Relaxed crystal structures

SnGeS4 (Pban), relaxed in r2SCAN+rVV10:
{"group": "Pban", "origin": 1, "cell": {"a": 5.11, "b": 11.037, "c": 5.124}, "sites": [["Ge", "2a", 0, 0, 0], ["Sn", "2c", 0.5, 0, 0.5], ["S", "8m", 0.2333, 0.1322, 0.2334]]}

Sn3GeS8 (P-3m1), relaxed in r2SCAN+rVV10:
{"group": "P-3m1", "cell": {"a": 7.204, "c": 5.947}, "sites": [["Ge", "1a", 0, 0, 0], ["Sn", "3e", 0.5, 0, 0], ["S", "6i", 0.1593, 0.8407, 0.2406], ["S", "2d", "1/3", "2/3", 0.7507]]}

Ge2S3F (R3), relaxed in r2SCAN+rVV10:
{"group": "R3", "cell": {"a": 6.199, "c": 23.017}, "sites": [["Ge", "3a", 0, 0, 0.0917], ["Ge", "3a", 0, 0, 0.9298], ["Ge", "3a", 0, 0, 0.3438], ["Ge", "3a", 0, 0, 0.6799], ["F", "3a", 0, 0, 0.1671], ["F", "3a", 0, 0, 0.8542], ["S", "9b", 0.3397, 0.9683, 0.0789], ["S", "9b", 0.0227, 0.6566, 0.9443]]}

GeP2S6 (R3), relaxed in r2SCAN+rVV10:
{"group": "R3", "cell": {"a": 5.881, "c": 19.145}, "sites": [["P", "3a", 0, 0, 0.0575], ["P", "3a", 0, 0, 0.943], ["Ge", "3a", 0, 0, 0.333], ["S", "9b", 0.3231, 0.9769, 0.0831], ["S", "9b", 0.0215, 0.6769, 0.9167]]}

Sn3GeS8 (R-3m), relaxed in r2SCAN+rVV10:
{"group": "R-3m", "cell": {"a": 7.207, "c": 18.042}, "sites": [["Ge", "3a", 0, 0, 0], ["Sn", "9e", 0.5, 0, 0], ["S", "18h", 0.1591, 0.8409, 0.0793], ["S", "6c", 0, 0, 0.2519]]}

Sn3GeS8 (P-4), relaxed in r2SCAN+rVV10:
{"group": "P-4", "cell": {"a": 5.617, "c": 9.957}, "sites": [["Ge", "1a", 0, 0, 0], ["Sn", "1d", 0.5, 0.5, 0.5], ["Sn", "2g", 0, 0.5, 0.2396], ["S", "4h", 0.2504, 0.229, 0.1149], ["S", "4h", 0.7603, 0.7474, 0.6315]]}

Sn3GeS8 (P2/m), relaxed in r2SCAN+rVV10:
{"group": "P2/m", "cell": {"a": 6.233, "b": 7.204, "c": 5.965, "beta": 89.87}, "sites": [["Ge", "1a", 0, 0, 0], ["Sn", "1b", 0, 0.5, 0], ["Sn", "2j", 0.5, 0.2467, 0], ["S", "2m", 0.3155, 0, 0.2403], ["S", "2n", 0.3357, 0.5, 0.248], ["S", "4o", 0.8401, 0.2376, 0.2399]]}
